Relaxed structures from a DFT study of Ni(acac)2 adsorbed on bare Cu(111)

They can include metastable forms and reference structures, such as a clean host or a free molecule. Learned potentials proposed many of the starting structures, and made any amorphous part.

A slab (C10Cu108H14NiO4), relaxed in r2SCAN+rVV10 with the first 54 atoms held:
137
Lattice="13.0813 0 0 -6.5407 11.3288 0 0 0 30" pbc="T T F"
Cu 2.907 0 5
Cu 7.267 0 5
Cu 11.628 0 5
Cu 0.727 1.259 5
Cu 5.087 1.259 5
Cu 9.448 1.259 5
Cu -1.454 2.518 5
Cu 2.907 2.518 5
Cu 7.267 2.518 5
Cu 0.727 3.776 5
Cu 5.087 3.776 5
Cu 9.448 3.776 5
Cu -1.454 5.035 5
Cu 2.907 5.035 5
Cu 7.267 5.035 5
Cu -3.634 6.294 5
Cu 0.727 6.294 5
Cu 5.087 6.294 5
Cu -1.454 7.553 5
Cu 2.907 7.553 5
Cu 7.267 7.553 5
Cu -3.634 8.811 5
Cu 0.727 8.811 5
Cu 5.087 8.811 5
Cu -5.814 10.07 5
Cu -1.454 10.07 5
Cu 2.907 10.07 5
Cu 1.454 0 7.056
Cu 5.814 0 7.056
Cu 10.174 0 7.056
Cu -0.727 1.259 7.056
Cu 3.634 1.259 7.056
Cu 7.994 1.259 7.056
Cu 1.454 2.518 7.056
Cu 5.814 2.518 7.056
Cu 10.174 2.518 7.056
Cu -0.727 3.776 7.056
Cu 3.634 3.776 7.056
Cu 7.994 3.776 7.056
Cu -2.907 5.035 7.056
Cu 1.454 5.035 7.056
Cu 5.814 5.035 7.056
Cu -0.727 6.294 7.056
Cu 3.634 6.294 7.056
Cu 7.994 6.294 7.056
Cu -2.907 7.553 7.056
Cu 1.454 7.553 7.056
Cu 5.814 7.553 7.056
Cu -5.087 8.811 7.056
Cu -0.727 8.811 7.056
Cu 3.634 8.811 7.056
Cu -2.907 10.07 7.056
Cu 1.454 10.07 7.056
Cu 5.814 10.07 7.056
Cu 2.172 1.244 9.096
Cu 6.535 1.244 9.126
Cu 10.899 1.246 9.089
Cu -0.005 2.502 9.095
Cu 4.353 2.506 9.107
Cu 8.709 2.509 9.104
Cu 2.172 3.761 9.091
Cu 6.533 3.763 9.109
Cu 10.896 3.764 9.097
Cu -0.007 5.022 9.097
Cu 4.361 5.024 9.117
Cu 8.713 5.022 9.102
Cu -2.184 6.279 9.096
Cu 2.171 6.285 9.091
Cu 6.528 6.278 9.114
Cu -0.009 7.541 9.095
Cu 4.355 7.537 9.108
Cu 8.715 7.538 9.09
Cu -2.188 8.794 9.09
Cu 2.172 8.8 9.094
Cu 6.531 8.802 9.094
Cu -4.369 10.054 9.095
Cu -0.004 10.06 9.105
Cu 4.353 10.058 9.093
Cu -2.187 11.318 9.1
Cu 2.167 11.313 9.103
Cu 6.536 11.315 9.097
Cu 0.713 1.237 11.142
Cu 5.064 1.238 11.149
Cu 9.45 1.236 11.102
Cu 2.88 2.497 11.134
Cu 11.624 2.498 11.13
Cu 0.709 3.755 11.132
Cu 9.454 3.761 11.136
Cu -1.461 5.018 11.142
Cu 2.881 5.017 11.102
Cu 7.269 5.018 11.145
Cu 0.71 6.277 11.134
Cu 9.446 6.281 11.129
Cu -1.464 7.532 11.139
Cu 2.888 7.539 11.133
Cu 7.263 7.547 11.114
Cu -3.643 8.793 11.131
Cu 0.716 8.783 11.138
Cu 5.079 8.802 11.137
Cu -1.469 10.04 11.113
Cu 2.903 10.041 11.133
Cu 7.257 10.053 11.14
Cu -3.654 11.306 11.129
Cu 5.081 11.307 11.133
Cu 7.26 2.51 11.159
Cu 5.081 3.745 11.157
Cu 5.07 6.288 11.187
Cu 0.725 11.295 11.18
H 10.246 1.612 13.759
Ni 6.183 3.144 13.839
H 2.122 4.681 13.773
H 8.386 6.873 13.844
H -2.539 10.725 13.815
O 5.321 1.524 13.956
O 7.875 2.445 13.967
O 4.493 3.845 13.981
O 7.048 4.761 13.968
C 7.255 0.163 14.113
C 5.874 0.382 14.11
C 8.178 1.213 14.115
C 4.193 5.08 14.111
C 6.499 5.906 14.104
C 5.117 6.13 14.088
H 7.015 7.996 14.063
H -1.169 9.617 14.103
H 2.482 6.388 14.151
H 4.756 7.141 14.214
H 3.352 11.239 14.164
H 1.078 10.482 14.251
C 9.629 0.948 14.369
C 2.744 5.353 14.369
C 7.442 7.039 14.365
C -1.61 10.578 14.369
H 9.843 1.172 15.419
H 2.536 5.145 15.424
H 7.651 7.071 15.44
H -1.855 10.57 15.437

A slab (C10Cu108H14NiO4), relaxed in r2SCAN+rVV10 with the first 54 atoms held:
137
Lattice="13.0813 0 0 -6.5407 11.3288 0 0 0 30" pbc="T T F"
Cu 2.907 0 5
Cu 7.267 0 5
Cu 11.628 0 5
Cu 0.727 1.259 5
Cu 5.087 1.259 5
Cu 9.448 1.259 5
Cu -1.454 2.518 5
Cu 2.907 2.518 5
Cu 7.267 2.518 5
Cu 0.727 3.776 5
Cu 5.087 3.776 5
Cu 9.448 3.776 5
Cu -1.454 5.035 5
Cu 2.907 5.035 5
Cu 7.267 5.035 5
Cu -3.634 6.294 5
Cu 0.727 6.294 5
Cu 5.087 6.294 5
Cu -1.454 7.553 5
Cu 2.907 7.553 5
Cu 7.267 7.553 5
Cu -3.634 8.811 5
Cu 0.727 8.811 5
Cu 5.087 8.811 5
Cu -5.814 10.07 5
Cu -1.454 10.07 5
Cu 2.907 10.07 5
Cu 1.454 0 7.056
Cu 5.814 0 7.056
Cu 10.174 0 7.056
Cu -0.727 1.259 7.056
Cu 3.634 1.259 7.056
Cu 7.994 1.259 7.056
Cu 1.454 2.518 7.056
Cu 5.814 2.518 7.056
Cu 10.174 2.518 7.056
Cu -0.727 3.776 7.056
Cu 3.634 3.776 7.056
Cu 7.994 3.776 7.056
Cu -2.907 5.035 7.056
Cu 1.454 5.035 7.056
Cu 5.814 5.035 7.056
Cu -0.727 6.294 7.056
Cu 3.634 6.294 7.056
Cu 7.994 6.294 7.056
Cu -2.907 7.553 7.056
Cu 1.454 7.553 7.056
Cu 5.814 7.553 7.056
Cu -5.087 8.811 7.056
Cu -0.727 8.811 7.056
Cu 3.634 8.811 7.056
Cu -2.907 10.07 7.056
Cu 1.454 10.07 7.056
Cu 5.814 10.07 7.056
Cu 6.527 1.243 9.107
Cu 10.892 1.241 9.095
Cu 2.171 1.252 9.103
Cu -0.007 2.505 9.102
Cu 4.353 2.5 9.127
Cu 8.716 2.502 9.091
Cu 2.174 3.764 9.109
Cu 6.53 3.764 9.101
Cu 10.894 3.76 9.09
Cu -0.003 5.025 9.114
Cu 4.351 5.022 9.108
Cu 8.715 5.021 9.095
Cu -2.19 6.284 9.094
Cu 2.167 6.275 9.117
Cu 6.534 6.281 9.097
Cu -0.007 7.536 9.108
Cu 4.355 7.539 9.091
Cu 8.711 7.537 9.097
Cu -2.19 8.798 9.092
Cu 2.17 8.802 9.091
Cu 6.533 8.795 9.095
Cu -4.371 10.051 9.088
Cu -0.009 10.058 9.093
Cu 4.352 10.056 9.097
Cu -2.183 11.319 9.104
Cu 2.171 11.317 9.095
Cu 6.531 11.313 9.097
Cu 0.703 1.225 11.136
Cu 9.436 1.236 11.138
Cu 7.266 2.495 11.114
Cu 11.606 2.491 11.126
Cu 0.708 3.745 11.144
Cu 5.083 3.765 11.148
Cu 9.433 3.755 11.13
Cu -1.481 5.016 11.113
Cu 7.262 5.021 11.13
Cu 5.085 6.287 11.135
Cu 9.432 6.275 11.14
Cu -1.475 7.535 11.137
Cu 2.901 7.546 11.104
Cu 7.258 7.535 11.143
Cu -3.647 8.786 11.132
Cu 0.714 8.8 11.133
Cu 5.079 8.796 11.134
Cu -1.462 10.036 11.131
Cu 7.251 10.044 11.131
Cu 2.896 10.055 11.135
Cu -3.652 11.296 11.1
Cu 0.722 11.301 11.137
Cu 5.072 11.306 11.142
Cu 5.08 1.222 11.187
Cu 2.883 2.504 11.157
Cu 2.903 5.008 11.158
Cu 0.706 6.284 11.185
H -1.488 3.694 13.823
Ni 2.844 3.692 13.848
H 7.174 3.695 13.833
H 3.585 7.969 13.789
H -4.456 10.751 13.815
O 2.591 1.881 13.995
H 7.445 1.942 14.042
O 4.677 3.616 13.968
O 1.011 3.767 13.969
O 3.095 5.505 13.98
C 3.5 0.993 14.112
C 4.875 1.256 14.076
C 5.384 2.56 14.094
C 0.303 4.821 14.107
H -1.758 5.441 14.073
C 0.81 6.125 14.1
C 2.184 6.39 14.116
H 1.928 8.528 14.144
H -2.792 10.183 14.117
H 5.563 0.431 14.195
H 0.122 6.949 14.228
C 6.84 2.794 14.351
C -1.152 4.582 14.361
C 2.683 7.777 14.375
C -3.538 10.935 14.375
H 6.979 2.952 15.425
H -1.29 4.398 15.432
H 2.954 7.855 15.432
H -3.776 10.85 15.441

A slab (C10Cu108H14NiO4), relaxed in r2SCAN+rVV10 with the first 54 atoms held:
137
Lattice="13.0813 0 0 -6.5407 11.3288 0 0 0 30" pbc="T T F"
Cu 2.907 0 5
Cu 7.267 0 5
Cu 11.628 0 5
Cu 0.727 1.259 5
Cu 5.087 1.259 5
Cu 9.448 1.259 5
Cu -1.454 2.518 5
Cu 2.907 2.518 5
Cu 7.267 2.518 5
Cu 0.727 3.776 5
Cu 5.087 3.776 5
Cu 9.448 3.776 5
Cu -1.454 5.035 5
Cu 2.907 5.035 5
Cu 7.267 5.035 5
Cu -3.634 6.294 5
Cu 0.727 6.294 5
Cu 5.087 6.294 5
Cu -1.454 7.553 5
Cu 2.907 7.553 5
Cu 7.267 7.553 5
Cu -3.634 8.811 5
Cu 0.727 8.811 5
Cu 5.087 8.811 5
Cu -5.814 10.07 5
Cu -1.454 10.07 5
Cu 2.907 10.07 5
Cu 1.454 0 7.056
Cu 5.814 0 7.056
Cu 10.174 0 7.056
Cu -0.727 1.259 7.056
Cu 3.634 1.259 7.056
Cu 7.994 1.259 7.056
Cu 1.454 2.518 7.056
Cu 5.814 2.518 7.056
Cu 10.174 2.518 7.056
Cu -0.727 3.776 7.056
Cu 3.634 3.776 7.056
Cu 7.994 3.776 7.056
Cu -2.907 5.035 7.056
Cu 1.454 5.035 7.056
Cu 5.814 5.035 7.056
Cu -0.727 6.294 7.056
Cu 3.634 6.294 7.056
Cu 7.994 6.294 7.056
Cu -2.907 7.553 7.056
Cu 1.454 7.553 7.056
Cu 5.814 7.553 7.056
Cu -5.087 8.811 7.056
Cu -0.727 8.811 7.056
Cu 3.634 8.811 7.056
Cu -2.907 10.07 7.056
Cu 1.454 10.07 7.056
Cu 5.814 10.07 7.056
Cu 2.176 1.244 9.095
Cu 6.536 1.246 9.1
Cu 10.892 1.242 9.091
Cu -0.002 2.504 9.091
Cu 4.354 2.508 9.104
Cu 8.715 2.504 9.106
Cu 2.175 3.762 9.094
Cu 6.531 3.763 9.128
Cu 10.89 3.769 9.115
Cu -0.01 5.021 9.106
Cu 4.354 5.015 9.105
Cu 8.713 5.021 9.11
Cu -2.187 6.273 9.114
Cu 2.174 6.28 9.093
Cu 6.539 6.278 9.104
Cu -0.004 7.538 9.094
Cu 4.35 7.543 9.09
Cu 8.715 7.537 9.103
Cu -2.19 8.797 9.091
Cu 2.171 8.799 9.097
Cu 6.532 8.8 9.097
Cu -4.37 10.057 9.096
Cu -0.01 10.053 9.094
Cu 4.35 10.056 9.095
Cu -2.191 11.311 9.089
Cu 2.172 11.313 9.097
Cu 6.534 11.315 9.097
Cu 0.721 1.234 11.133
Cu 5.069 1.227 11.111
Cu 9.445 1.222 11.134
Cu 2.888 2.491 11.138
Cu 7.263 2.483 11.148
Cu 11.626 2.485 11.1
Cu 0.726 3.75 11.133
Cu 2.885 5.014 11.133
Cu 0.722 6.278 11.137
Cu 5.067 6.283 11.104
Cu 9.435 6.284 11.147
Cu -1.456 7.541 11.117
Cu 2.891 7.534 11.134
Cu 7.253 7.548 11.135
Cu -3.643 8.8 11.132
Cu 0.717 8.791 11.141
Cu 5.074 8.795 11.132
Cu -1.465 10.048 11.131
Cu 2.896 10.044 11.142
Cu 7.257 10.052 11.142
Cu -3.646 11.307 11.139
Cu 0.717 11.296 11.127
Cu 5.079 11.3 11.13
Cu 5.061 3.752 11.181
Cu 9.423 3.753 11.154
Cu -1.449 5.01 11.181
Cu 7.264 5.023 11.161
H 5.06 7.025 13.738
H 6.238 0.502 13.836
H 11.725 1.462 13.804
Ni 8.404 4.251 13.838
H -2.505 7.999 13.837
O 7.417 2.703 13.948
O 9.843 3.124 13.993
O 6.959 5.377 13.953
O 9.385 5.8 13.974
H 4.587 1.142 14.061
C 6.152 2.618 14.103
C 11.065 3.468 14.125
C 5.279 3.712 14.107
C -1.557 4.789 14.106
C 5.737 5.033 14.104
C -2.429 5.882 14.114
H -0.859 7.354 14.084
H -0.039 2.615 14.151
H 4.222 3.53 14.246
H -0.499 4.971 14.233
H 3.758 5.878 14.155
C 5.631 1.24 14.361
C -1.067 2.34 14.385
C 4.79 6.164 14.354
C -1.906 7.261 14.373
H 5.707 1.038 15.435
H -1.133 2.071 15.445
H 4.883 6.468 15.402
H -1.995 7.468 15.444

A slab (C10Cu108H14NiO4), relaxed in r2SCAN+rVV10 with the first 54 atoms held:
137
Lattice="13.0813 0 0 -6.5407 11.3288 0 0 0 30" pbc="T T F"
Cu 2.907 0 5
Cu 7.267 0 5
Cu 11.628 0 5
Cu 0.727 1.259 5
Cu 5.087 1.259 5
Cu 9.448 1.259 5
Cu -1.454 2.518 5
Cu 2.907 2.518 5
Cu 7.267 2.518 5
Cu 0.727 3.776 5
Cu 5.087 3.776 5
Cu 9.448 3.776 5
Cu -1.454 5.035 5
Cu 2.907 5.035 5
Cu 7.267 5.035 5
Cu -3.634 6.294 5
Cu 0.727 6.294 5
Cu 5.087 6.294 5
Cu -1.454 7.553 5
Cu 2.907 7.553 5
Cu 7.267 7.553 5
Cu -3.634 8.811 5
Cu 0.727 8.811 5
Cu 5.087 8.811 5
Cu -5.814 10.07 5
Cu -1.454 10.07 5
Cu 2.907 10.07 5
Cu 1.454 0 7.056
Cu 5.814 0 7.056
Cu 10.174 0 7.056
Cu -0.727 1.259 7.056
Cu 3.634 1.259 7.056
Cu 7.994 1.259 7.056
Cu 1.454 2.518 7.056
Cu 5.814 2.518 7.056
Cu 10.174 2.518 7.056
Cu -0.727 3.776 7.056
Cu 3.634 3.776 7.056
Cu 7.994 3.776 7.056
Cu -2.907 5.035 7.056
Cu 1.454 5.035 7.056
Cu 5.814 5.035 7.056
Cu -0.727 6.294 7.056
Cu 3.634 6.294 7.056
Cu 7.994 6.294 7.056
Cu -2.907 7.553 7.056
Cu 1.454 7.553 7.056
Cu 5.814 7.553 7.056
Cu -5.087 8.811 7.056
Cu -0.727 8.811 7.056
Cu 3.634 8.811 7.056
Cu -2.907 10.07 7.056
Cu 1.454 10.07 7.056
Cu 5.814 10.07 7.056
Cu 2.172 1.247 9.095
Cu 6.532 1.243 9.097
Cu 10.899 1.25 9.106
Cu -0.013 2.502 9.107
Cu 4.353 2.5 9.095
Cu 8.712 2.511 9.104
Cu 2.177 3.762 9.09
Cu 6.535 3.763 9.101
Cu 10.895 3.76 9.127
Cu -0.01 5.023 9.099
Cu 4.354 5.02 9.09
Cu 8.716 5.022 9.109
Cu -2.189 6.283 9.107
Cu 2.176 6.281 9.095
Cu 6.538 6.284 9.114
Cu -0.006 7.541 9.097
Cu 4.352 7.543 9.094
Cu 8.708 7.534 9.117
Cu -2.185 8.799 9.091
Cu 2.172 8.796 9.097
Cu 6.535 8.795 9.109
Cu -4.37 10.061 9.091
Cu -0.007 10.054 9.095
Cu 4.352 10.058 9.092
Cu -2.188 11.315 9.097
Cu 2.171 11.311 9.089
Cu 6.533 11.317 9.093
Cu 0.724 1.232 11.137
Cu 5.073 1.237 11.142
Cu 9.432 1.227 11.102
Cu 2.897 2.496 11.138
Cu 7.246 2.485 11.136
Cu 0.728 3.756 11.112
Cu 5.067 3.751 11.126
Cu -1.456 5.028 11.145
Cu 2.895 5.015 11.129
Cu 7.25 5.004 11.141
Cu 0.724 6.282 11.127
Cu 5.061 6.275 11.114
Cu -1.455 7.548 11.135
Cu 2.894 7.534 11.14
Cu -3.639 8.806 11.104
Cu 0.719 8.795 11.143
Cu 5.066 8.795 11.137
Cu 2.895 10.046 11.132
Cu -1.46 10.056 11.134
Cu 7.255 10.059 11.132
Cu -3.643 11.314 11.134
Cu 0.712 11.304 11.132
Cu 5.081 11.298 11.131
Cu 11.626 2.486 11.19
Cu 9.426 3.762 11.159
Cu 9.446 6.266 11.157
Cu 7.248 7.543 11.188
H 8.833 0.726 13.784
Ni 9.453 5.024 13.85
H -3.008 9.32 13.792
H 5.131 4.882 13.855
H 0.695 5.169 13.856
O 9.254 3.205 13.985
H 1.026 3.421 14.011
O -1.793 5.001 13.966
O 7.619 5.047 13.976
H 4.8 6.629 14.027
O -3.429 6.843 13.992
H 10.508 0.215 14.125
C 10.19 2.344 14.103
C -1.526 2.648 14.069
C -1.055 3.966 14.09
C 6.881 6.081 14.102
C 7.351 7.399 14.083
C -4.364 7.703 14.114
H -4.682 9.832 14.137
H -0.813 1.843 14.187
H 6.638 8.204 14.203
C 0.393 4.243 14.348
C 9.733 0.943 14.363
C 5.432 5.803 14.356
C -3.907 9.104 14.373
H 9.473 0.856 15.422
H 0.533 4.372 15.426
H 5.292 5.664 15.433
H -3.644 9.191 15.432

A slab (C10Cu108H14NiO4), relaxed in rev-vdW-DF2 with the first 54 atoms held:
137
Lattice="13.2553 0 0 -6.6277 11.4794 0 0 0 30.399" pbc="T T F"
Cu 2.946 0 5.066
Cu 7.364 0 5.066
Cu 11.783 0 5.066
Cu 0.737 1.276 5.066
Cu 5.155 1.276 5.066
Cu 9.574 1.276 5.066
Cu -1.473 2.551 5.066
Cu 2.946 2.551 5.066
Cu 7.364 2.551 5.066
Cu 0.737 3.826 5.066
Cu 5.155 3.826 5.066
Cu 9.574 3.826 5.066
Cu -1.473 5.102 5.066
Cu 2.946 5.102 5.066
Cu 7.364 5.102 5.066
Cu -3.682 6.378 5.066
Cu 0.737 6.378 5.066
Cu 5.155 6.378 5.066
Cu -1.473 7.654 5.066
Cu 2.946 7.654 5.066
Cu 7.364 7.654 5.066
Cu -3.682 8.928 5.066
Cu 0.737 8.928 5.066
Cu 5.155 8.928 5.066
Cu -5.891 10.204 5.066
Cu -1.473 10.204 5.066
Cu 2.946 10.204 5.066
Cu 1.473 0 7.15
Cu 5.891 0 7.15
Cu 10.309 0 7.15
Cu -0.737 1.276 7.15
Cu 3.682 1.276 7.15
Cu 8.1 1.276 7.15
Cu 1.473 2.551 7.15
Cu 5.891 2.551 7.15
Cu 10.309 2.551 7.15
Cu -0.737 3.826 7.15
Cu 3.682 3.826 7.15
Cu 8.1 3.826 7.15
Cu -2.946 5.102 7.15
Cu 1.473 5.102 7.15
Cu 5.891 5.102 7.15
Cu -0.737 6.378 7.15
Cu 3.682 6.378 7.15
Cu 8.1 6.378 7.15
Cu -2.946 7.654 7.15
Cu 1.473 7.654 7.15
Cu 5.891 7.654 7.15
Cu -5.155 8.928 7.15
Cu -0.737 8.928 7.15
Cu 3.682 8.928 7.15
Cu -2.946 10.204 7.15
Cu 1.473 10.204 7.15
Cu 5.891 10.204 7.15
Cu 2.199 1.257 9.217
Cu 6.62 1.258 9.239
Cu 11.041 1.258 9.209
Cu -0.008 2.532 9.215
Cu 4.41 2.535 9.228
Cu 8.821 2.538 9.224
Cu 2.198 3.806 9.211
Cu 6.617 3.808 9.229
Cu 11.037 3.81 9.217
Cu -0.009 5.085 9.217
Cu 4.416 5.083 9.231
Cu 8.826 5.085 9.222
Cu -2.217 6.359 9.217
Cu 2.198 6.364 9.212
Cu 6.614 6.357 9.227
Cu -0.011 7.637 9.216
Cu 4.41 7.634 9.223
Cu 8.829 7.635 9.211
Cu -2.22 8.908 9.211
Cu 2.199 8.912 9.215
Cu 6.616 8.914 9.214
Cu -4.429 10.185 9.216
Cu -0.006 10.189 9.221
Cu 4.409 10.187 9.215
Cu -2.219 11.465 9.218
Cu 2.197 11.459 9.218
Cu 6.62 11.462 9.217
Cu 0.719 1.247 11.292
Cu 5.133 1.246 11.295
Cu 9.567 1.246 11.251
Cu 2.92 2.523 11.286
Cu 7.346 2.535 11.313
Cu 11.772 2.524 11.281
Cu 0.717 3.799 11.283
Cu 5.145 3.792 11.312
Cu 9.569 3.802 11.288
Cu -1.485 5.077 11.292
Cu 2.921 5.077 11.253
Cu 7.357 5.078 11.294
Cu 0.719 6.353 11.285
Cu 5.134 6.36 11.313
Cu 9.565 6.356 11.282
Cu -1.487 7.626 11.29
Cu 2.926 7.63 11.287
Cu 7.353 7.636 11.264
Cu -3.696 8.902 11.284
Cu 0.723 8.896 11.289
Cu 5.141 8.907 11.29
Cu -1.489 10.17 11.264
Cu 2.937 10.17 11.286
Cu 7.35 10.178 11.291
Cu -3.702 11.449 11.284
Cu 0.732 11.443 11.312
Cu 5.143 11.45 11.283
H 10.474 1.752 13.982
H 2.211 4.589 13.983
H 8.333 7.062 13.989
H -2.308 10.792 14.028
Ni 6.342 3.173 14.132
O 5.536 1.512 14.237
O 4.611 3.807 14.247
O 7.147 4.833 14.244
O 8.072 2.541 14.261
C 7.532 0.229 14.433
C 6.139 0.389 14.402
C 8.42 1.315 14.419
C 4.265 5.032 14.421
C 6.545 5.956 14.419
H -0.896 9.743 14.395
H 10.182 0.058 14.501
C 5.153 6.117 14.454
H 2.502 6.288 14.489
H 6.94 8.084 14.482
C 2.794 5.242 14.649
H 4.748 7.117 14.602
C 7.455 7.129 14.649
C -1.394 10.692 14.632
H 1.31 10.707 14.572
C 9.889 1.105 14.652
H 10.129 1.401 15.687
H 2.552 4.956 15.687
H 7.82 7.095 15.69
H -1.695 10.679 15.693

A slab (C10Cu108H14NiO4), relaxed in vdW-DF2 with the first 54 atoms held:
137
Lattice="13.7917 0 0 -6.8958 11.9439 0 0 0 31.629" pbc="T T F"
Cu 3.065 0 5.271
Cu 7.662 0 5.271
Cu 12.259 0 5.271
Cu 0.766 1.327 5.271
Cu 5.363 1.327 5.271
Cu 9.961 1.327 5.271
Cu -1.533 2.655 5.271
Cu 3.065 2.655 5.271
Cu 7.662 2.655 5.271
Cu 0.767 3.981 5.271
Cu 5.363 3.981 5.271
Cu 9.961 3.981 5.271
Cu -1.533 5.308 5.271
Cu 3.065 5.308 5.271
Cu 7.662 5.308 5.271
Cu -3.831 6.636 5.271
Cu 0.766 6.636 5.271
Cu 5.363 6.636 5.271
Cu -1.533 7.963 5.271
Cu 3.065 7.963 5.271
Cu 7.662 7.963 5.271
Cu -3.831 9.289 5.271
Cu 0.767 9.289 5.271
Cu 5.363 9.289 5.271
Cu -6.13 10.617 5.271
Cu -1.533 10.617 5.271
Cu 3.065 10.617 5.271
Cu 1.533 0 7.439
Cu 6.13 0 7.439
Cu 10.726 0 7.439
Cu -0.766 1.327 7.439
Cu 3.831 1.327 7.439
Cu 8.428 1.327 7.439
Cu 1.533 2.655 7.439
Cu 6.13 2.655 7.439
Cu 10.726 2.655 7.439
Cu -0.766 3.981 7.439
Cu 3.831 3.981 7.439
Cu 8.428 3.981 7.439
Cu -3.065 5.308 7.439
Cu 1.533 5.308 7.439
Cu 6.13 5.308 7.439
Cu -0.767 6.636 7.439
Cu 3.831 6.636 7.439
Cu 8.428 6.636 7.439
Cu -3.065 7.963 7.439
Cu 1.533 7.963 7.439
Cu 6.13 7.963 7.439
Cu -5.363 9.289 7.439
Cu -0.767 9.289 7.439
Cu 3.831 9.289 7.439
Cu -3.065 10.617 7.439
Cu 1.533 10.617 7.439
Cu 6.13 10.617 7.439
Cu 2.281 1.298 9.59
Cu 6.88 1.299 9.594
Cu 11.479 1.298 9.585
Cu -0.017 2.624 9.589
Cu 4.58 2.63 9.596
Cu 9.176 2.628 9.59
Cu 2.28 3.949 9.585
Cu 6.876 3.952 9.598
Cu 11.477 3.952 9.589
Cu -0.017 5.279 9.588
Cu 4.586 5.275 9.597
Cu 9.177 5.279 9.591
Cu -2.314 6.605 9.59
Cu 2.282 6.609 9.583
Cu 6.877 6.605 9.592
Cu -0.018 7.935 9.588
Cu 4.58 7.934 9.59
Cu 9.178 7.932 9.585
Cu -2.317 9.257 9.584
Cu 2.281 9.262 9.587
Cu 6.876 9.262 9.587
Cu -4.616 10.585 9.587
Cu -0.016 10.587 9.586
Cu 4.58 10.589 9.588
Cu -2.317 11.914 9.584
Cu 2.281 11.913 9.588
Cu 6.88 11.915 9.59
Cu 5.331 1.279 11.732
Cu 9.94 1.281 11.73
Cu 0.737 3.937 11.747
Cu 3.035 5.263 11.719
Cu 7.64 5.268 11.749
Cu 0.739 6.593 11.744
Cu 9.937 6.594 11.749
Cu 3.035 7.922 11.746
Cu 7.638 7.923 11.734
Cu -3.857 9.244 11.748
Cu -1.56 10.565 11.73
Cu -3.861 11.896 11.74
Cu 0.739 1.282 11.755
Cu 3.032 2.609 11.754
Cu 7.64 2.611 11.752
Cu 12.235 2.61 11.75
Cu 5.345 3.927 11.783
Cu 9.94 3.939 11.751
Cu -1.556 5.265 11.753
Cu 5.331 6.597 11.754
Cu -1.558 7.918 11.754
Cu 0.741 9.243 11.755
Cu 5.337 9.249 11.752
Cu 3.039 10.57 11.752
Cu 7.636 10.572 11.754
Cu 0.738 11.893 11.751
Cu 5.338 11.898 11.75
H 9.944 1.446 14.602
H 1.94 5.205 14.686
H 8.173 7.157 14.682
H -3.211 11.519 14.75
O 5.008 1.707 15.123
O 7.66 2.549 15.106
Ni 5.947 3.346 15.065
O 4.237 4.142 15.147
O 6.891 4.981 15.125
H -1.901 10.382 15.164
C 6.921 0.282 15.307
C 5.539 0.538 15.257
C 7.9 1.287 15.25
C 3.999 5.404 15.273
C 6.362 6.151 15.259
C 4.981 6.41 15.307
H 2.357 6.827 15.291
H 6.894 8.257 15.258
H 2.646 11.808 15.315
C 9.371 0.939 15.382
C 2.53 5.759 15.419
C 7.362 7.283 15.401
H 4.658 7.436 15.41
H 0.35 11.201 15.417
C -2.353 11.346 15.401
H 9.74 1.302 16.345
H 2.187 5.457 16.413
H 7.802 7.244 16.402
H -2.715 11.32 16.433

The free adsorbate (C10H14NiO4), relaxed in rev-vdW-DF2:
29
C10H14NiO4
Ni 0 0.001 0.001
C -1.268 -3.458 1.875
C -1.344 -2.231 1.006
O -0.261 -1.547 0.959
C -2.526 -1.909 0.328
C -2.637 -0.777 -0.488
C -3.927 -0.468 -1.2
O -1.698 0.068 -0.703
H -2.213 -4.013 1.886
H -1.005 -3.165 2.901
H -0.465 -4.115 1.511
H -3.389 -2.561 0.44
H -4.286 0.525 -0.892
H -4.701 -1.215 -0.99
H -3.747 -0.424 -2.284
C 1.268 3.457 -1.877
C 1.344 2.231 -1.006
O 0.26 1.548 -0.957
C 2.526 1.908 -0.329
C 2.637 0.778 0.489
C 3.927 0.469 1.201
O 1.697 -0.067 0.705
H 2.215 4.008 -1.893
H 1 3.163 -2.902
H 0.469 4.117 -1.511
H 3.39 2.56 -0.442
H 3.748 0.433 2.285
H 4.282 -0.527 0.899
H 4.703 1.212 0.986

The free adsorbate (C10H14NiO4), relaxed in vdW-DF2:
29
C10H14NiO4
Ni 0 0.001 0.001
C -1.312 -3.505 1.889
C -1.373 -2.263 1.017
O -0.277 -1.586 0.979
C -2.553 -1.929 0.332
C -2.676 -0.798 -0.489
C -3.984 -0.499 -1.201
O -1.741 0.061 -0.715
H -2.257 -4.046 1.892
H -1.055 -3.218 2.911
H -0.519 -4.163 1.528
H -3.41 -2.577 0.443
H -4.347 0.485 -0.896
H -4.745 -1.246 -0.984
H -3.81 -0.461 -2.278
C 1.312 3.503 -1.891
C 1.373 2.263 -1.017
O 0.276 1.587 -0.977
C 2.553 1.929 -0.333
C 2.676 0.798 0.49
C 3.984 0.499 1.202
O 1.74 -0.06 0.717
H 2.259 4.041 -1.899
H 1.051 3.216 -2.912
H 0.523 4.165 -1.528
H 3.411 2.576 -0.445
H 3.811 0.469 2.28
H 4.343 -0.487 0.903
H 4.746 1.244 0.98
